Relaxed structures from a DFT study of interstitial H near the interface of amorphous SiO2 on amorphous InGaZnO4

They can include metastable forms and reference structures, such as a clean host or a free molecule. Learned potentials proposed many of the starting structures, and made any amorphous part.

A periodic cell (Ga40HIn40O300Si70Zn40, charge -1), relaxed in HSE06:
491
Lattice="11 11 0 -11 11 0 0 0 26.3236" pbc="T T T"
O -6.251 10.331 0.006
O -4.151 15.572 0.022
Si -1.727 10.064 0.084
Si 9.324 10.091 0.081
O -3.413 9.977 0.16
O 7.644 9.977 0.186
O -1.273 11.535 0.381
O 9.778 11.56 0.396
O -4.299 12.914 0.414
O 6.75 12.917 0.408
Zn 0.45 5.809 0.525
O 1.572 7.51 0.521
O 1.566 18.498 0.52
Zn -2.123 2.171 0.582
Zn -2.163 13.151 0.56
O 4.66 14.746 0.562
O -6.382 14.774 0.563
Zn 0.462 16.8 0.577
O 2.131 2.521 0.718
Ga -4.749 11.176 0.713
Ga 6.298 11.173 0.71
O 2.15 13.504 0.717
O -8.871 10.466 0.813
O 2.264 10.489 0.824
In -5.608 5.79 0.918
In 5.367 5.867 0.938
O -1.46 6.054 0.901
O 6.786 7.385 0.999
O -1.427 17.022 1.038
O -4.337 7.427 1.118
O -0.972 20.053 1.141
O -1.065 9.029 1.169
H 4.428 8.004 1.921
In -2.33 18.605 1.884
Ga 0.929 19.743 1.906
Zn 2.997 3.892 1.971
In -2.378 7.511 1.95
Ga 0.727 8.654 1.982
Zn 3.011 14.835 1.971
O -1.932 3.245 2.174
O 1.048 4.781 2.184
In -9.111 12.026 2.197
In 1.913 11.971 2.2
O -1.926 14.199 2.163
O 1.075 15.74 2.193
O -4.978 10.792 2.472
O 6.084 10.85 2.488
O 4.305 5.395 2.68
Zn 4.774 9.324 2.703
Zn -6.401 9.397 2.75
O 4.316 16.387 2.679
O -8.3 8.475 2.846
Ga -0.301 3.654 2.878
Ga -0.3 14.621 2.853
O -0.377 7.39 3.067
O -10.264 10.278 3.119
O 0.671 10.325 3.081
O -0.039 18.512 3.092
O 2.127 8.214 3.16
O -5.012 13.847 3.199
O 5.984 13.816 3.225
O 0.441 2.039 3.32
O 0.492 13.056 3.349
O 3.532 10.742 3.379
O -7.508 10.947 3.356
O 3.157 13.423 3.401
O -7.884 13.54 3.437
Zn -3.151 13.507 3.441
Zn 7.846 13.476 3.413
Zn 3.667 7.093 3.638
O 8.157 8.559 3.647
O -2.923 8.548 3.686
Zn 3.643 17.984 3.739
Zn 0.843 6.026 3.844
Zn -3.613 10.312 3.846
Ga -5.463 15.521 3.802
Ga 5.556 15.493 3.807
O -3.987 5.61 3.917
Zn 7.425 10.314 3.869
O -3.997 16.619 3.938
Zn 0.793 16.922 3.885
In 4.999 12.141 4.007
In -5.981 12.216 4.014
Ga 2.145 9.796 4.174
Ga -8.782 9.865 4.163
O -2.469 11.854 4.223
O 8.56 11.865 4.23
O -5.9 8.211 4.28
O 5.125 8.223 4.44
O -0.637 4.545 4.513
O -0.66 15.551 4.478
In -0.384 11.632 4.617
In -0.371 0.648 4.654
In -1.141 8.169 4.832
In -1.064 19.181 4.783
O 2.437 6.158 4.943
Zn -4.202 7.389 4.87
Zn 6.819 7.399 4.897
O 2.401 17.147 4.941
Ga 2.523 13.177 5.143
Ga -8.458 13.211 5.168
O -4.855 10.9 5.266
O 6.205 10.921 5.3
In -2.577 4.939 5.366
O 1.697 11.549 5.391
O -9.284 11.571 5.402
In -2.598 15.953 5.377
O -6.245 15.563 5.468
O 4.747 15.578 5.462
O -3.709 14.18 5.604
O 7.282 14.197 5.633
O -8.397 9.029 5.717
O -0.503 9.858 5.704
O -0.487 20.865 5.717
O 2.593 9.055 5.782
O -2.418 17.966 5.836
O -2.462 6.938 5.878
O 4.214 12.848 5.889
O -6.77 12.868 5.902
Zn -5.957 9.33 5.976
Zn 5.052 9.322 6.04
O 0.165 7.046 6.119
O 0.177 18.039 6.111
O 1.85 14.56 6.201
O -0.913 1.881 6.31
O 1.867 3.56 6.276
Zn -0.132 3.671 6.323
Ga 3.143 4.995 6.269
In -3.084 12.262 6.342
In 7.89 12.255 6.346
O -0.915 12.878 6.283
Zn -0.137 14.665 6.29
Ga 3.127 15.97 6.285
Ga 1.895 7.516 6.488
Ga 1.885 18.533 6.52
Ga -5.353 14.539 6.756
Ga 5.647 14.549 6.752
O -4.793 7.97 6.972
O 6.251 7.96 7.047
O -1.56 4.794 7.303
In -9.014 10.499 7.258
In 1.981 10.49 7.266
O -1.547 15.797 7.283
O 2.978 17.376 7.449
O 2.957 6.367 7.465
Ga -0.993 6.633 7.53
O -2.848 10.533 7.457
O 8.166 10.551 7.506
Ga -0.996 17.641 7.51
Zn -0.974 9.851 7.592
O -6.764 10.162 7.567
O 4.257 10.166 7.602
Ga -6.511 11.985 7.639
Ga 4.482 11.989 7.632
O -4.881 12.843 7.602
O 6.097 12.864 7.617
Zn -0.97 20.851 7.597
O -4.444 4.927 7.723
O -4.408 15.917 7.695
Ga -3.484 8.863 7.889
Ga 7.537 8.878 7.942
O -7.001 14.888 7.909
O 3.962 14.89 7.896
O 1.572 8.635 8.232
O -8.266 12.266 8.188
O 2.729 12.26 8.193
O 1.59 19.633 8.194
Zn -0.66 1.67 8.329
O -1.792 8.147 8.262
Zn -0.646 12.678 8.308
O -1.77 19.146 8.273
Ga 2.384 3.031 8.444
Zn -5.307 6.644 8.403
Zn 5.73 6.637 8.432
O 0.293 11.005 8.441
O -2.522 13.236 8.442
O -10.695 10.996 8.454
O 8.462 13.24 8.453
Ga 2.386 14.016 8.481
Ga -3.039 4.042 8.601
Ga -3.031 15.033 8.599
O 0.552 3.26 8.748
O 0.56 14.267 8.736
O 0.343 6.176 8.813
O 0.356 17.178 8.791
In 2.291 6.975 9.404
Ga -4.197 12.488 9.391
Ga 6.793 12.5 9.405
In 2.289 17.974 9.403
O -6.653 7.646 9.509
O 4.354 7.644 9.523
O -4.164 9.126 9.598
O 6.851 9.137 9.648
Ga -0.223 4.679 9.668
In -6.259 9.63 9.699
In 4.75 9.629 9.72
O -5.977 11.72 9.678
O 5.023 11.725 9.703
Ga -0.215 15.688 9.655
Zn -6.182 15.081 9.818
Zn 4.822 15.095 9.818
O -2.057 4.881 9.944
O -4.381 14.305 9.933
O 6.612 14.317 9.945
O -2.048 15.883 9.932
Zn 0.918 9.623 9.977
Zn 0.916 20.643 9.984
O -7.894 14.02 10.25
O 3.119 14.019 10.265
O -4.698 6.155 10.449
O -4.689 17.144 10.447
O 3.501 5.558 10.576
O 3.496 16.563 10.572
O -8.145 10.125 10.747
O 2.861 10.12 10.765
O -3.335 11.721 10.823
O 7.66 11.746 10.844
In -2.654 9.69 10.884
In 8.346 9.732 10.92
O -0.691 10.33 10.854
O 10.311 10.352 10.869
In -7.845 12.124 10.995
In 3.17 12.117 11.01
O 1.4 7.986 11.116
O 1.39 18.994 11.103
Ga -3.064 5.838 11.227
Ga -3.055 16.83 11.226
O 0.537 4.963 11.333
Ga -6.218 6.737 11.323
Ga 4.785 6.736 11.318
O 0.538 15.963 11.324
O -1.22 13.489 11.445
O -1.222 2.502 11.459
Zn 2.373 4.285 11.527
Zn 2.375 15.286 11.534
O -2.006 7.263 11.678
O -1.999 18.248 11.695
Ga -0.399 11.878 11.846
In -3.249 13.651 11.798
In 7.749 13.668 11.812
Ga -0.401 0.896 11.867
O 1.296 1.581 12.004
O 1.296 12.572 11.998
O -6.255 8.481 12.077
O 4.759 8.478 12.079
In 0.14 6.896 12.354
O -5.257 13.49 12.362
O 5.738 13.507 12.377
In 0.136 17.896 12.353
Zn -0.418 3.83 12.631
O -3.389 4.636 12.588
Zn -0.421 14.821 12.618
O -3.383 15.618 12.577
In -8.301 8.91 12.728
In 2.704 8.906 12.727
O -3.429 9.479 12.796
O 7.586 9.487 12.83
O 4.583 5.701 13.08
O -7.372 12.129 13.065
O 3.626 12.141 13.082
O 4.576 16.705 13.081
O 2.207 6.85 13.4
O -1.055 11.029 13.417
O 9.944 11.037 13.432
O 2.201 17.852 13.393
O 2.475 4.164 13.461
Zn -2.483 7.903 13.524
Ga -5.24 9.193 13.531
Ga 5.768 9.191 13.533
Si -5.865 12.533 13.547
O 2.469 15.166 13.467
Zn -2.477 18.896 13.536
Si 5.136 12.542 13.559
O -0.746 5.489 13.662
O -0.59 8.371 13.704
O -5.056 11.126 13.679
O 5.943 11.132 13.674
Zn -3.075 11.195 13.728
O -0.737 16.478 13.659
O -0.584 19.375 13.71
O -9.617 10.118 13.769
O 1.381 10.112 13.771
Zn 7.921 11.204 13.774
Si 3.137 5.614 13.901
In -5.023 15.217 13.888
In 5.973 15.225 13.898
Si 3.13 16.618 13.902
In 1.935 2.06 14.001
O -2.754 13.084 14.008
In 1.922 13.052 14.002
O 8.25 13.096 14.02
O -0.115 2.682 14.163
Si -0.153 9.86 14.152
O -0.122 13.674 14.155
Si -0.15 20.864 14.158
O -4.313 7.78 14.42
O 6.685 7.769 14.421
O -6.902 9.215 14.528
O 4.103 9.212 14.52
O -5.87 13.54 14.781
O 5.14 13.542 14.798
Si -1.509 2.541 14.986
Si -1.515 13.529 14.977
Si -1.224 5.446 15.201
Si -1.222 16.432 15.197
O -2.325 6.634 15.428
O -2.322 17.623 15.421
O -4.632 5.318 15.522
O 3.435 5.629 15.49
O -1.89 15.005 15.543
O -4.626 16.302 15.516
O 3.432 16.637 15.491
O -1.884 4.017 15.552
Si -3.969 6.736 15.629
Si -3.968 17.722 15.626
O -0.637 10.004 15.708
O -0.625 21.011 15.719
O -8.87 12.991 15.972
O 2.112 12.982 15.976
O 0.055 5.687 16.14
Si -6.924 9.687 16.09
Si 4.082 9.682 16.081
O 0.054 16.669 16.14
O -1.256 1.536 16.222
O -1.262 12.526 16.215
O -5.61 10.601 16.297
O 5.396 10.6 16.282
O -8.239 10.5 16.526
O 2.768 10.493 16.514
O -3.096 10.768 16.494
O 7.909 10.776 16.473
Si -1.488 10.99 16.657
Si 9.517 11 16.658
Si 3.605 5.116 17.019
Si 3.609 16.122 17.019
O -4.317 7.398 17.057
O 6.686 7.379 17.056
O 4.262 8.449 17.091
O -6.747 8.454 17.102
Si -8.516 11.987 17.146
Si 2.487 11.975 17.142
O -6.602 14.734 17.084
O 4.399 14.739 17.08
Si 6.522 11.19 17.248
Si -4.481 11.189 17.262
O -4.683 12.785 17.419
O 6.323 12.786 17.411
O 2.107 4.966 17.638
Si 0.59 5.516 17.639
O 2.112 15.969 17.639
Si 0.59 16.505 17.638
Si -5.709 7.496 17.878
Si 5.292 7.488 17.873
Si 4.967 13.521 17.944
O 4.474 6.109 17.964
O -7.207 12.411 18.02
O 3.801 12.406 18.003
Si -6.036 13.522 17.956
O 4.481 17.111 17.963
O -1.053 10.732 18.18
O 9.933 10.752 18.187
O -9.723 11.917 18.217
O 1.299 11.881 18.23
O 0.557 7 18.291
O 0.546 17.99 18.287
O -0.398 4.544 18.483
O -0.385 15.526 18.485
O -4.528 10.536 18.741
O 6.475 10.53 18.722
Si -0.07 0.702 19.046
Si -0.057 11.675 19.045
O -0.909 2.065 19.274
O -5.241 8.076 19.326
O 5.756 8.074 19.318
O -0.884 13.043 19.257
O -5.652 14.081 19.432
O 5.343 14.073 19.425
O 2.591 8.124 19.594
O 2.587 19.1 19.593
Si -0.658 3.575 19.747
Si 1.158 7.382 19.724
Si -0.647 14.549 19.744
Si 1.143 18.377 19.721
Si -5.131 9.602 19.901
Si 5.877 9.599 19.889
O -6.663 9.948 20.309
O 4.351 9.956 20.318
O 3.107 14.991 20.443
O 3.116 3.976 20.465
O 0.171 8.381 20.521
O -10.719 11.03 20.461
O 0.271 11.012 20.47
O 0.164 19.398 20.499
O 1.372 6.024 20.555
O -1.903 15.043 20.649
O 1.339 17.023 20.565
O 0.644 3.524 20.684
O -1.902 4.1 20.664
O 0.646 14.514 20.699
Si -6.301 14.833 20.686
Si 4.687 14.829 20.672
Si -7.674 8.817 20.847
O 5.249 5.348 20.869
Si 3.333 8.829 20.855
O 5.245 16.34 20.86
Si 1.772 4.569 21.099
Si 1.767 15.573 21.099
O 6.743 9.779 21.226
Si 0.614 9.712 21.345
O -4.289 9.785 21.256
Si 0.615 20.723 21.329
O -6.958 7.649 21.725
O 4.045 7.657 21.726
O -8.814 9.58 21.697
O 2.188 9.587 21.707
O -6.03 13.991 22.034
O 4.946 13.991 22.026
Si -5.994 6.397 22.056
Si 5 6.401 22.07
Si -2.194 3.958 22.248
Si -2.184 14.961 22.24
O -4.527 6.954 22.38
O 6.459 6.956 22.422
O -3.461 14.033 22.541
O 7.519 14.034 22.509
O 1.889 4.722 22.692
O -0.165 9.798 22.736
O 1.922 15.733 22.689
O -0.152 20.809 22.723
O -2.106 8.031 22.811
Si -4.243 10.363 22.785
Si 6.787 10.366 22.751
O 6.084 11.819 22.85
O -2.111 19.064 22.792
O -4.913 11.829 22.902
O -2.447 16.438 22.869
O -0.866 3.406 22.975
O -2.47 5.407 22.974
O 8.367 10.634 23.042
Si -4.885 13.43 23.016
Si 6.102 13.413 22.987
O -0.857 14.439 22.997
O -2.657 10.596 23.076
Si -3.157 6.877 23.184
Si -3.13 17.877 23.163
O 4.331 5.568 23.312
O 4.369 16.571 23.323
Si -1.572 9.456 23.401
Si 9.435 9.48 23.384
O -4.889 9.35 23.837
O 6.171 9.346 23.807
Si 2.883 5.089 23.896
Si 2.918 16.077 23.896
Si -0.442 3.443 24.542
O -5.222 13.899 24.53
O 5.779 13.86 24.512
Si -0.452 14.493 24.568
O 2.31 6.385 24.698
O 2.371 17.372 24.715
O 0.724 2.358 24.799
O 2.933 3.729 24.794
O -3.438 6.911 24.784
O 0.716 13.408 24.826
O 2.957 14.726 24.797
O -3.367 17.893 24.769
O -1.348 9.38 24.988
O -1.328 20.423 24.969
O -0.107 4.932 25.117
O -8.174 9.103 25.076
O 2.849 9.119 25.07
O -8.03 11.946 25.111
O 2.968 11.957 25.07
O -0.126 15.982 25.154
O -1.87 3.182 25.301
O -1.879 14.227 25.328
Si 2.225 2.389 25.424
Si 2.23 13.387 25.423
In -2.309 5.27 25.588
In -4.798 8.44 25.636
In 6.21 8.446 25.604
Si 2.758 7.605 25.686
In -2.326 16.302 25.702
Si 2.758 18.595 25.707
Si -7.849 10.502 25.882
Si 3.215 10.523 25.857
O 4.343 7.232 26.005
Si -5.072 14.24 26.107
Si 5.96 14.21 26.079
O -6.691 7.29 26.187
O 4.84 10.385 26.207
O -4.135 4.564 26.275
